Relaxed crystal structures

Cs2PbHgF6 (Fm-3m), relaxed in r2SCAN:
{"group": "Fm-3m", "cell": {"a": 9.411}, "sites": [["Cs", "8c", 0.25, 0.25, 0.25], ["Pb", "4a", 0, 0, 0], ["Hg", "4b", 0.5, 0.5, 0.5], ["F", "24e", 0.2555, 0, 0]]}

Cs2PbSnF6 (Fm-3m), relaxed in r2SCAN:
{"group": "Fm-3m", "cell": {"a": 9.565}, "sites": [["Cs", "8c", 0.25, 0.25, 0.25], ["Pb", "4a", 0, 0, 0], ["Sn", "4b", 0.5, 0.5, 0.5], ["F", "24e", 0.2537, 0, 0]]}

CsPb2F6 (Fm-3m), relaxed in r2SCAN:
{"group": "Fm-3m", "cell": {"a": 9.295}, "sites": [["Cs", "4a", 0, 0, 0], ["Pb", "8c", 0.25, 0.25, 0.25], ["F", "24d", 0, 0.25, 0.25]]}

CsTl2F6 (Fm-3m), no spin, relaxed in r2SCAN:
{"group": "Fm-3m", "cell": {"a": 9.032}, "sites": [["Cs", "4a", 0, 0, 0], ["Tl", "8c", 0.25, 0.25, 0.25], ["F", "24d", 0, 0.25, 0.25]]}

Cs2BaCdF6 (Fm-3m), no spin, relaxed in r2SCAN:
{"group": "Fm-3m", "cell": {"a": 9.502}, "sites": [["Cs", "8c", 0.25, 0.25, 0.25], ["Ba", "4a", 0, 0, 0], ["Cd", "4b", 0.5, 0.5, 0.5], ["F", "24e", 0.2658, 0, 0]]}
